Relaxed structures from a DFT study of interstitial H in amorphous Ga-Zn oxide (Ga:Zn = 1:1)

They can include metastable forms and reference structures, such as a clean host or a free molecule. Learned potentials proposed many of the starting structures, and made any amorphous part.

A periodic cell (Ga36HO90Zn36, charge -1), relaxed in r2SCAN:
163
Lattice="12.613 0 0 0 12.613 0 0 0 12.613" pbc="T T T"
O 4.577 8.706 0.017
O 10.374 0.559 0.141
O 10.121 8.053 0.119
O 12.023 10.642 0.122
O 2.597 10.448 0.214
Zn 6.056 6.973 0.387
O 0.203 7.471 0.46
O 8.712 10.815 0.747
O 6.556 1.153 0.766
Zn 6.768 3.098 0.828
O 7.011 8.623 1.029
O 0.838 3.118 1.071
Zn 9.071 5.335 1.05
O 3.912 0.148 1.189
O 8.544 3.511 1.222
Zn 9.405 1.829 1.31
Zn 3.893 2.134 1.272
O 11.117 5.149 1.254
Zn 0.117 1.334 1.375
Zn 8.971 8.761 1.363
Ga 3.466 9.254 1.475
Ga 4.346 5.253 1.718
O 5.19 3.568 1.923
Ga 12.029 11.035 1.898
O 0.799 12.261 1.874
Ga 5.652 12.555 1.901
Ga 0.463 7.878 2.21
O 11.189 2.082 2.314
O 5.691 6.4 2.254
O 8.696 6.668 2.444
Ga 1.815 3.622 2.547
Ga 11.453 3.871 2.523
O 2.739 5.146 2.464
O 2.293 8.185 2.46
Ga 8.782 11.483 2.473
Zn 2.557 12.316 2.547
O 8.707 0.747 2.848
O 4.634 9.67 2.843
O 6.833 11.488 2.794
O 2.734 2.042 2.879
Zn 6.605 9.534 2.858
O 12.355 9.483 2.852
O 10.661 11.706 2.879
O 8.754 9.653 3.114
Ga 7.099 6.728 3.405
O 5.244 0.96 3.533
Zn 10.37 6.412 3.477
O 12.317 6.73 3.483
O 0.366 3.97 3.643
Zn 10.546 0.836 3.69
Zn 5.883 3.73 3.734
O 10.248 4.411 3.876
Zn 7.164 0.842 4.031
O 2.889 11.341 4.136
Ga 3.812 1.767 4.431
Zn 2.434 7.75 4.357
O 6.917 8.271 4.434
O 6.886 5.296 4.549
Zn 8.508 4.102 4.646
Ga 4.213 10.197 4.582
Ga 0.507 5.534 4.671
Ga 12.247 9.978 4.668
O 7.249 2.678 4.763
Ga 8.931 8.921 4.796
O 4.448 3.429 5.055
O 9.554 7.185 5.058
O 0.052 11.72 5.09
O 2.161 6.042 5.179
O 10.569 9.798 5.307
O 10.418 1.7 5.439
O 0.857 8.796 5.375
O 2.582 1.206 5.587
Zn 1.873 12.083 5.616
Zn 10.889 3.566 5.659
O 3.543 8.76 5.671
O 5.571 10.642 5.717
O 7.695 12.593 5.73
Zn 3.268 4.713 6.024
O 12.17 4.905 6.126
Zn 6.009 2.721 6.315
Zn 11.878 0.28 6.363
Zn 6.387 5.693 6.399
Zn 6.519 8.952 6.375
O 8.325 9.64 6.437
Ga 9.054 0.93 6.486
O 9.259 4.527 6.524
Ga 6.151 12.115 6.635
Ga 9.283 6.397 6.678
Ga 1.971 9.291 6.703
O 5.22 1.103 6.844
Ga 9.899 10.443 6.916
O 4.541 5.803 7.201
O 7.617 6.942 7.193
O 10.204 12.227 7.152
O 2.102 10.993 7.301
O 0.319 1.357 7.42
Zn 2.203 1.783 7.377
O 2.446 3.696 7.431
O 6.518 4.085 7.543
Zn 4.041 7.631 7.545
O 10.726 6.749 7.843
Ga 11.926 5.329 7.881
O 8.56 1.724 8.04
Zn 8.378 3.651 8.113
O 5.602 8.627 8.104
O 2.256 8.208 8.152
O 11.032 9.819 8.217
O 5.894 11.911 8.478
Ga 4.85 0.897 8.733
O 11.202 3.859 8.714
Ga 5.054 4.691 8.716
H 8.477 11.197 8.707
O 3.03 0.609 8.776
O 0.823 5.8 8.82
Zn 12.222 2.14 8.943
Zn 7.046 7.493 9.009
Ga 10.726 8.198 9.02
Ga 1.965 4.296 9.057
Ga 2.348 11.549 9.068
Zn 9.098 0.287 9.248
O 4.798 2.821 9.173
Zn 5.431 10.217 9.263
Ga 1.181 7.507 9.489
Zn 11.66 11.177 9.593
O 6.182 5.84 9.724
O 8.976 8.035 9.678
O 11.062 0.6 9.77
O 3.455 5.001 9.901
Zn 8.504 10.031 9.875
O 1.15 2.946 9.987
O 8.681 4.237 9.968
O 12.218 8.223 10.115
O 0.898 11.254 10.14
O 3.694 10.706 10.177
Ga 10.481 4.218 10.407
O 6.742 9.446 10.569
O 5.095 0.79 10.823
O 10.197 10.53 10.758
Ga 7.196 4.842 10.889
O 2.391 7.517 10.866
Ga 4.654 2.661 10.992
O 8.245 12.603 11.009
O 10.91 5.852 11.126
Zn 3.135 9.193 11.296
Ga 11.434 1.287 11.444
Zn 9.286 7.072 11.377
Ga 2.915 5.854 11.499
O 11.276 3.079 11.555
O 6.196 3.478 11.606
Ga 6.639 0.265 11.758
Ga 1.33 3.005 11.851
O 1.254 5.03 11.87
O 0.587 1.048 12.008
Zn 11.696 8.879 12.02
Zn 3.944 11.806 11.986
Zn 0.986 11.612 12.108
Ga 9.601 11.651 12.058
O 3.246 2.783 12.152
O 7.75 6.043 12.194
Ga 6.248 9.629 12.327
Ga 12.22 5.809 12.487
O 4.368 5.847 12.588
O 5.809 11.38 12.565

A periodic cell (Ga36HO90Zn36, charge -1), relaxed in HSE06:
163
Lattice="12.613 0 0 0 12.613 0 0 0 12.613" pbc="T T T"
O 4.566 8.713 0.02
O 10.372 0.563 0.132
O 10.112 8.058 0.116
O 12.04 10.62 0.142
O 2.597 10.454 0.225
Zn 6.077 6.959 0.394
O 0.194 7.456 0.476
O 6.538 1.152 0.759
Zn 6.764 3.094 0.817
O 8.716 10.825 0.752
O 7.001 8.629 1.016
O 0.854 3.112 1.063
Zn 9.072 5.324 1.059
O 3.92 0.143 1.2
O 8.539 3.504 1.214
Zn 9.41 1.83 1.313
Zn 3.899 2.132 1.277
O 11.122 5.134 1.256
Zn 8.958 8.785 1.345
Zn 0.117 1.337 1.37
Ga 3.463 9.251 1.48
Ga 4.351 5.255 1.707
O 5.195 3.576 1.921
Ga 12.031 11.033 1.91
O 0.784 12.269 1.899
Ga 5.653 12.568 1.912
Ga 0.46 7.88 2.217
O 11.191 2.088 2.313
O 5.696 6.393 2.255
O 2.746 5.142 2.444
Ga 1.814 3.631 2.538
Ga 11.449 3.871 2.533
O 8.691 6.653 2.452
O 2.286 8.191 2.462
Ga 8.781 11.482 2.476
Zn 2.55 12.306 2.538
O 8.703 0.741 2.845
O 4.627 9.659 2.848
O 6.828 11.49 2.786
O 2.736 2.06 2.878
Zn 6.601 9.537 2.85
O 12.362 9.485 2.865
O 10.656 11.703 2.878
O 8.752 9.655 3.114
Ga 7.098 6.729 3.408
O 5.245 0.972 3.533
Zn 10.365 6.407 3.487
O 12.316 6.73 3.486
O 0.369 3.977 3.632
Zn 10.541 0.839 3.68
Zn 5.872 3.741 3.739
O 10.247 4.405 3.881
Zn 7.168 0.853 4.038
O 2.898 11.339 4.13
Ga 3.807 1.775 4.424
Zn 2.431 7.75 4.364
O 6.919 8.273 4.425
O 6.88 5.305 4.554
Ga 4.212 10.196 4.581
Zn 8.5 4.115 4.66
Ga 0.505 5.533 4.667
Ga 12.251 9.971 4.679
O 7.242 2.69 4.756
Ga 8.933 8.922 4.79
O 4.441 3.428 5.054
O 9.551 7.188 5.061
O 0.058 11.706 5.107
O 2.161 6.03 5.16
O 10.575 9.784 5.311
O 10.413 1.694 5.436
O 0.86 8.794 5.388
O 2.596 1.194 5.584
Zn 1.884 12.072 5.611
Zn 10.887 3.565 5.662
O 3.542 8.765 5.67
O 5.562 10.656 5.715
O 7.684 12.609 5.741
Zn 3.265 4.716 6.036
O 12.175 4.906 6.123
Zn 6.001 2.723 6.307
Zn 11.878 0.287 6.358
Zn 6.395 5.69 6.412
Zn 6.519 8.978 6.365
O 8.329 9.645 6.423
Ga 9.06 0.919 6.49
O 9.264 4.532 6.526
Ga 6.142 12.123 6.639
Ga 9.293 6.399 6.678
Ga 1.977 9.286 6.708
O 5.224 1.108 6.859
Ga 9.902 10.438 6.91
O 10.207 12.217 7.134
O 4.545 5.799 7.21
O 7.631 6.934 7.196
O 2.108 10.982 7.306
O 0.31 1.378 7.407
Zn 2.196 1.786 7.364
O 2.442 3.7 7.441
O 6.516 4.077 7.546
Zn 4.043 7.627 7.553
O 10.735 6.75 7.835
Ga 11.934 5.333 7.875
O 8.577 1.724 8.034
Zn 8.376 3.647 8.114
O 2.252 8.195 8.147
O 5.607 8.626 8.093
O 11.015 9.818 8.223
O 5.881 11.911 8.474
Ga 4.842 0.897 8.735
O 11.212 3.873 8.715
Ga 5.057 4.688 8.719
H 8.48 11.201 8.705
O 3.027 0.604 8.77
O 0.825 5.797 8.819
Zn 12.225 2.146 8.943
Zn 7.047 7.487 8.998
Ga 10.73 8.194 9.015
Ga 1.968 4.297 9.065
Ga 2.35 11.548 9.067
O 4.792 2.825 9.176
Zn 9.096 0.306 9.264
Zn 5.43 10.215 9.261
Ga 1.181 7.5 9.488
Zn 11.653 11.182 9.592
O 6.19 5.83 9.72
O 8.987 8.032 9.678
O 11.065 0.609 9.773
O 3.454 5.007 9.902
Zn 8.514 10.023 9.887
O 1.153 2.952 9.996
O 8.689 4.236 9.967
O 12.219 8.218 10.105
O 0.897 11.257 10.13
O 3.686 10.699 10.175
Ga 10.487 4.22 10.403
O 6.74 9.443 10.568
O 5.098 0.796 10.814
O 10.193 10.554 10.769
Ga 7.204 4.837 10.884
O 2.384 7.516 10.864
O 8.234 0.002 11.016
Ga 4.661 2.659 10.989
O 10.919 5.842 11.137
Zn 3.123 9.195 11.306
Ga 11.435 1.29 11.444
Zn 9.298 7.063 11.375
O 11.27 3.075 11.54
Ga 2.917 5.858 11.497
O 6.198 3.481 11.597
Ga 6.626 0.264 11.757
Ga 1.347 3.002 11.852
O 1.262 5.03 11.877
O 0.583 1.042 12.009
Zn 11.699 8.863 12.033
Zn 3.947 11.793 12
O 3.256 2.774 12.149
Zn 0.965 11.604 12.096
Ga 9.582 11.668 12.058
O 7.758 6.033 12.186
Ga 6.229 9.624 12.316
Ga 12.225 5.795 12.495
O 4.369 5.856 12.585
O 5.809 11.376 12.55

A periodic cell (Ga36HO90Zn36, charge +1), relaxed in r2SCAN:
163
Lattice="12.613 0 0 0 12.613 0 0 0 12.613" pbc="T T T"
O 4.556 8.714 0.033
O 10.406 0.65 0.139
O 2.568 10.439 0.208
Zn 6.072 6.981 0.382
O 12.597 7.436 0.535
O 8.62 10.939 0.601
O 6.428 1.188 0.768
Zn 6.75 3.104 0.812
O 6.995 8.637 1.033
O 0.848 3.153 1.104
Zn 9.06 5.261 1.115
O 3.885 0.122 1.204
Zn 3.926 2.122 1.271
O 8.509 3.481 1.313
O 11.113 5.107 1.305
Zn 8.953 8.693 1.323
Zn 0.191 1.344 1.442
Zn 9.445 1.847 1.383
Ga 3.44 9.254 1.48
Ga 4.382 5.267 1.736
Ga 11.975 11.01 1.781
O 0.781 12.205 1.809
O 5.203 3.579 1.949
Ga 5.621 12.567 1.931
Ga 0.44 7.885 2.245
O 5.747 6.401 2.252
O 11.234 2.054 2.379
O 8.765 6.74 2.374
O 2.266 8.169 2.442
Ga 8.756 11.483 2.378
O 2.781 5.179 2.507
Zn 2.531 12.226 2.513
Ga 1.866 3.648 2.558
Ga 11.499 3.842 2.579
O 6.819 11.471 2.749
Zn 6.572 9.534 2.849
O 12.327 9.504 2.813
O 10.636 11.694 2.775
O 8.703 0.73 2.851
O 2.756 2.056 2.88
O 4.599 9.667 2.859
O 8.784 9.655 3.02
Ga 7.158 6.75 3.389
Zn 10.396 6.406 3.484
O 12.334 6.729 3.528
O 5.259 0.951 3.567
Zn 10.561 0.76 3.71
Zn 5.94 3.718 3.74
O 0.421 3.969 3.673
O 10.307 4.413 3.933
Zn 7.184 0.838 4.044
O 2.858 11.336 4.146
Ga 3.822 1.773 4.426
Zn 2.418 7.786 4.353
O 6.962 8.301 4.41
O 6.961 5.305 4.525
Ga 12.24 10.048 4.619
Ga 4.197 10.206 4.603
Zn 8.559 4.073 4.676
Ga 0.532 5.529 4.688
Ga 8.929 8.985 4.749
O 7.28 2.673 4.798
O 9.556 7.239 5.01
O 4.49 3.426 5.08
O 12.598 11.798 5.104
O 2.167 6.081 5.219
O 0.847 8.863 5.335
O 10.555 9.884 5.255
O 10.409 1.647 5.46
O 2.604 1.227 5.607
Zn 1.828 12.12 5.581
Zn 10.946 3.511 5.699
O 3.527 8.766 5.688
O 5.57 10.63 5.726
O 7.698 12.582 5.744
Zn 3.404 4.804 5.901
O 12.353 4.748 6.202
Zn 11.828 0.322 6.434
Zn 6.059 2.696 6.358
Zn 6.419 5.688 6.371
Zn 6.551 8.951 6.387
O 8.345 9.675 6.44
Ga 9.03 0.926 6.52
O 9.336 4.562 6.532
Ga 9.284 6.438 6.62
Ga 1.944 9.311 6.697
Ga 6.16 12.092 6.652
O 5.244 1.091 6.891
H 1.338 3.865 6.874
Ga 9.936 10.453 6.898
O 4.552 5.806 7.192
O 7.62 6.966 7.153
O 0.285 1.56 7.311
O 2.209 3.768 7.323
O 2.052 11.02 7.286
O 10.137 12.233 7.319
Zn 2.212 1.652 7.416
O 6.561 4.105 7.547
Zn 4.05 7.667 7.53
O 10.778 6.79 7.723
Ga 11.901 5.347 7.881
O 8.571 1.799 8.037
Zn 8.435 3.725 8.122
O 5.626 8.624 8.121
O 2.251 8.232 8.152
O 11.041 9.821 8.211
O 5.987 11.894 8.508
O 11.218 3.888 8.746
Ga 5.114 4.728 8.713
O 3.048 0.573 8.78
Ga 4.879 0.871 8.76
O 0.804 5.826 8.828
Zn 12.29 2.194 8.956
Zn 7.083 7.504 8.995
Ga 10.73 8.184 8.954
O 4.681 2.886 9.113
Ga 1.953 4.374 9.122
Ga 2.363 11.501 9.064
Zn 5.539 10.203 9.307
Zn 9.251 0.576 9.364
Ga 1.18 7.54 9.49
O 9.026 7.872 9.648
Zn 11.65 11.205 9.583
O 6.227 5.848 9.735
O 11.184 0.757 9.802
O 3.459 5.096 9.859
O 1.244 2.947 9.979
O 8.732 4.243 10.009
O 12.194 8.226 10.095
O 0.884 11.268 10.119
O 3.721 10.692 10.162
Ga 10.53 4.207 10.445
O 9.892 11.017 10.435
O 6.804 9.359 10.643
O 5.039 0.85 10.763
Zn 8.752 9.507 10.778
Ga 4.614 2.714 10.947
Ga 7.213 4.821 10.899
O 2.334 7.539 10.917
O 8.183 0.385 10.992
O 10.967 5.837 11.187
Zn 3.149 9.199 11.286
Zn 9.33 6.865 11.369
Ga 11.539 1.358 11.505
Ga 2.945 5.892 11.511
O 11.444 3.163 11.601
O 6.19 3.462 11.573
Ga 6.557 0.36 11.734
Ga 1.365 3.007 11.879
O 1.297 5.033 11.882
O 0.677 1.074 12.045
Zn 11.747 8.804 11.994
Zn 3.902 11.795 11.995
Ga 9.438 11.926 11.967
Zn 0.984 11.61 12.095
O 3.267 2.828 12.172
O 7.778 5.99 12.234
O 9.807 8.504 12.253
Ga 6.203 9.656 12.358
Ga 12.259 5.694 12.547
O 5.782 11.415 12.464
O 4.397 5.853 12.593
O 11.977 10.614 12.61

A periodic cell (Ga36HO90Zn36, charge +1), relaxed in HSE06:
163
Lattice="12.613 0 0 0 12.613 0 0 0 12.613" pbc="T T T"
O 4.547 8.724 0.035
O 11.983 10.596 0.021
O 10.405 0.653 0.131
O 2.564 10.44 0.227
Zn 6.092 6.964 0.385
O 12.595 7.425 0.545
O 8.621 10.942 0.603
O 6.403 1.188 0.763
Zn 6.744 3.102 0.806
O 6.983 8.638 1.026
O 0.861 3.147 1.094
Zn 9.062 5.251 1.118
O 3.892 0.112 1.22
Zn 3.926 2.118 1.271
O 8.503 3.474 1.303
O 11.118 5.096 1.305
Zn 8.937 8.693 1.32
Zn 0.189 1.348 1.438
Zn 9.446 1.846 1.383
Ga 3.442 9.241 1.487
Ga 4.384 5.269 1.723
Ga 11.976 11.008 1.797
O 0.768 12.212 1.826
O 5.204 3.588 1.945
Ga 5.62 12.585 1.952
O 5.754 6.391 2.249
Ga 0.438 7.885 2.247
O 11.233 2.061 2.376
O 8.761 6.732 2.378
O 2.259 8.173 2.446
Ga 8.751 11.481 2.375
Ga 1.864 3.663 2.545
O 2.782 5.184 2.478
Zn 2.523 12.189 2.5
Ga 11.494 3.843 2.584
O 6.813 11.473 2.74
O 8.697 0.723 2.845
Zn 6.569 9.537 2.845
O 12.337 9.504 2.823
O 10.629 11.693 2.772
O 2.762 2.084 2.878
O 4.593 9.652 2.867
O 8.782 9.658 3.02
Ga 7.157 6.751 3.389
Zn 10.393 6.402 3.493
O 12.333 6.731 3.529
O 5.261 0.965 3.573
Zn 10.55 0.766 3.697
Zn 5.927 3.73 3.744
O 0.421 3.978 3.658
O 10.303 4.409 3.934
Zn 7.192 0.85 4.056
O 2.87 11.328 4.143
Ga 3.814 1.784 4.417
Zn 2.417 7.786 4.362
O 6.965 8.301 4.401
O 6.955 5.315 4.528
Ga 12.251 10.036 4.629
Ga 4.201 10.2 4.605
Zn 8.548 4.088 4.688
Ga 0.531 5.529 4.681
Ga 8.931 8.982 4.74
O 7.271 2.686 4.79
O 9.552 7.239 5.011
O 4.481 3.428 5.08
O 0.001 11.779 5.112
O 2.17 6.066 5.196
O 10.567 9.861 5.253
O 0.854 8.857 5.35
O 10.409 1.645 5.458
O 2.619 1.215 5.605
Zn 1.845 12.106 5.58
Zn 10.941 3.516 5.695
O 3.53 8.769 5.692
O 5.566 10.644 5.725
O 7.69 12.6 5.761
Zn 3.401 4.807 5.919
O 12.357 4.753 6.197
Zn 6.049 2.699 6.349
Zn 11.837 0.325 6.417
Zn 6.427 5.69 6.381
Zn 6.558 8.976 6.383
O 8.354 9.683 6.42
Ga 9.046 0.911 6.527
O 9.339 4.569 6.531
Ga 9.292 6.443 6.62
Ga 1.953 9.307 6.705
Ga 6.153 12.101 6.658
O 5.25 1.097 6.91
H 1.335 3.879 6.884
Ga 9.947 10.445 6.883
O 4.556 5.805 7.199
O 7.633 6.963 7.155
O 0.291 1.544 7.321
O 2.2 3.776 7.332
O 2.062 11.01 7.295
O 10.155 12.219 7.29
Zn 2.213 1.654 7.407
O 6.558 4.101 7.546
Zn 4.054 7.667 7.54
O 10.783 6.791 7.721
Ga 11.909 5.353 7.873
O 8.589 1.801 8.029
Zn 8.429 3.725 8.117
O 5.633 8.627 8.113
O 2.249 8.221 8.151
O 11.026 9.818 8.211
O 5.976 11.89 8.505
O 11.229 3.901 8.744
Ga 5.116 4.728 8.715
O 3.049 0.57 8.777
Ga 4.875 0.868 8.765
O 0.805 5.825 8.827
Zn 12.29 2.197 8.954
Zn 7.084 7.502 8.989
Ga 10.735 8.183 8.95
O 4.675 2.899 9.116
Ga 1.953 4.377 9.132
Ga 2.359 11.506 9.068
Zn 5.535 10.202 9.311
Zn 9.233 0.631 9.399
Ga 1.179 7.534 9.489
O 9.035 7.874 9.645
Zn 11.632 11.221 9.567
O 6.236 5.839 9.73
O 11.169 0.771 9.807
O 3.454 5.104 9.861
O 1.242 2.954 9.986
O 8.74 4.24 10.005
O 12.195 8.221 10.087
O 0.873 11.28 10.109
O 3.707 10.688 10.166
Ga 10.536 4.212 10.437
O 9.895 11.013 10.455
O 6.802 9.355 10.646
O 5.058 0.864 10.747
Zn 8.753 9.502 10.779
Ga 4.625 2.716 10.943
Ga 7.223 4.817 10.892
O 2.328 7.538 10.915
O 8.178 0.385 11.012
O 10.97 5.83 11.195
Zn 3.136 9.199 11.298
Zn 9.339 6.866 11.358
Ga 11.537 1.365 11.505
Ga 2.943 5.896 11.51
O 11.433 3.162 11.589
O 6.193 3.471 11.567
Ga 6.548 0.356 11.737
Ga 1.379 3.002 11.877
O 1.301 5.033 11.887
O 0.668 1.072 12.044
Zn 11.741 8.791 12.002
Zn 3.904 11.768 12.021
Ga 9.438 11.926 11.973
Zn 0.957 11.601 12.085
O 3.275 2.815 12.164
O 7.791 5.982 12.224
O 9.802 8.497 12.256
Ga 6.192 9.651 12.351
O 5.784 11.409 12.441
Ga 12.263 5.686 12.55
O 4.395 5.864 12.589

A periodic cell (Ga36HO90Zn36, charge +1), relaxed in r2SCAN:
163
Lattice="12.613 0 0 0 12.613 0 0 0 12.613" pbc="T T T"
O 10.273 0.734 0.112
O 2.622 10.589 0.346
O 12.179 10.635 0.288
Zn 6.148 6.978 0.357
O 12.549 7.57 0.579
O 8.621 10.947 0.644
O 6.648 1.172 0.697
Zn 6.759 3.111 0.8
O 3.95 0.284 1.039
O 6.995 8.651 1.013
O 0.882 3.249 1.121
Zn 9.065 5.304 1.153
Zn 3.828 2.233 1.252
O 11.103 5.159 1.285
Zn 9.397 1.895 1.406
O 8.48 3.54 1.402
Zn 8.945 8.713 1.375
Ga 3.498 9.197 1.449
Zn 0.317 1.429 1.569
Ga 4.437 5.301 1.69
Ga 5.662 0.047 1.834
O 5.215 3.618 1.914
Ga 12.073 11.101 2.043
Zn 2.606 11.871 1.983
O 5.744 6.472 2.243
Ga 0.423 7.977 2.298
O 11.239 2.114 2.37
O 8.751 6.779 2.42
O 2.277 8.142 2.35
Ga 8.74 11.52 2.407
O 0.774 12.401 2.455
Ga 1.868 3.865 2.58
Ga 11.491 3.909 2.576
O 2.869 5.372 2.562
O 6.771 11.521 2.739
O 10.61 11.764 2.844
O 8.668 0.769 2.873
O 2.747 2.284 2.851
O 4.638 9.49 2.854
Zn 6.581 9.571 2.853
O 12.409 9.567 3.041
O 8.722 9.692 3.06
O 5.253 1.069 3.44
Ga 7.135 6.768 3.408
Zn 10.382 6.456 3.536
O 12.314 6.774 3.517
Zn 10.49 0.868 3.706
Zn 5.913 3.688 3.738
O 0.405 4.102 3.662
O 2.887 11.318 3.795
O 10.264 4.448 3.912
Zn 7.121 0.84 4.038
Zn 2.841 7.311 4.008
Ga 3.786 1.808 4.343
O 6.939 8.305 4.448
O 6.92 5.306 4.513
Ga 4.077 10.176 4.511
Zn 1.467 12.441 4.472
Zn 8.52 4.096 4.649
O 7.286 2.664 4.817
Ga 0.489 5.639 4.763
Ga 8.837 9.02 4.807
Ga 12.14 9.866 4.891
O 4.477 3.407 5.077
O 9.596 7.324 5.073
O 2.195 6.018 5.236
O 10.383 10.058 5.285
O 2.495 1.125 5.381
O 3.364 8.678 5.412
O 10.423 1.637 5.512
O 0.098 11.556 5.459
Zn 10.882 3.553 5.687
O 5.408 10.602 5.713
O 7.638 12.564 5.728
O 0.41 8.559 5.768
Zn 3.272 4.643 6.06
O 12.188 4.877 6.158
Zn 6.017 2.699 6.346
Zn 6.409 5.678 6.372
Zn 6.413 8.941 6.375
Zn 11.742 0.242 6.509
Ga 8.943 0.959 6.498
O 9.297 4.577 6.517
O 8.196 9.695 6.499
Ga 9.32 6.448 6.648
Ga 1.926 8.977 6.584
Ga 6.067 12.07 6.596
O 5.176 1.084 6.821
H 1.336 11.276 6.785
Ga 9.762 10.494 6.97
Zn 2.19 1.644 7.2
O 4.564 5.762 7.218
O 7.633 6.94 7.155
O 2.001 10.755 7.298
O 2.383 3.587 7.394
O 10.002 12.272 7.401
O 0.35 1.167 7.53
O 6.566 4.086 7.538
O 10.766 6.744 7.824
Zn 4.076 7.497 7.847
Ga 11.963 5.327 7.902
O 8.513 1.866 8.002
Zn 8.436 3.785 8.129
O 2.318 8.159 8.19
O 5.614 8.594 8.167
O 10.912 9.858 8.239
O 5.936 11.902 8.46
O 3.034 0.52 8.649
Ga 4.841 0.891 8.705
O 11.286 3.834 8.744
Ga 5.138 4.677 8.714
O 0.861 5.782 8.848
Zn 12.4 2.16 8.991
Ga 2.044 4.274 9.02
Zn 7.138 7.478 8.982
Ga 10.743 8.194 8.977
Ga 2.347 11.502 9.031
O 4.752 2.84 9.137
Zn 9.281 0.739 9.326
Zn 5.59 10.221 9.296
Ga 1.172 7.501 9.512
Zn 11.611 11.266 9.518
O 6.279 5.812 9.723
O 9.032 7.869 9.685
O 11.174 0.744 9.879
O 3.493 5.085 9.86
O 1.278 2.96 10.047
O 8.807 4.192 10.045
O 12.213 8.262 10.109
O 0.866 11.246 10.066
O 3.703 10.721 10.153
Ga 10.631 4.186 10.449
O 6.836 9.412 10.644
O 8.199 0.14 10.825
O 5.037 0.834 10.764
Zn 8.774 9.476 10.841
O 10.189 10.773 10.753
Ga 7.263 4.794 10.894
O 2.359 7.574 10.92
Ga 4.617 2.715 10.962
O 11.017 5.837 11.167
Zn 3.18 9.229 11.246
Zn 9.375 6.839 11.377
Ga 2.984 5.913 11.477
Ga 11.566 1.336 11.594
O 11.6 3.154 11.603
O 6.222 3.441 11.559
Ga 6.621 0.346 11.664
Ga 1.308 3.201 11.895
O 1.306 5.166 11.944
Zn 3.971 11.915 11.856
Zn 11.679 8.967 12.031
Zn 0.947 11.591 11.978
Ga 9.457 11.897 11.989
O 3.247 2.942 12.145
O 0.647 0.941 12.24
O 7.806 5.974 12.233
O 9.806 8.449 12.33
Ga 6.223 9.693 12.355
O 5.802 11.445 12.457
Ga 12.257 5.842 12.577
O 4.445 5.894 12.559
O 4.557 8.761 12.576
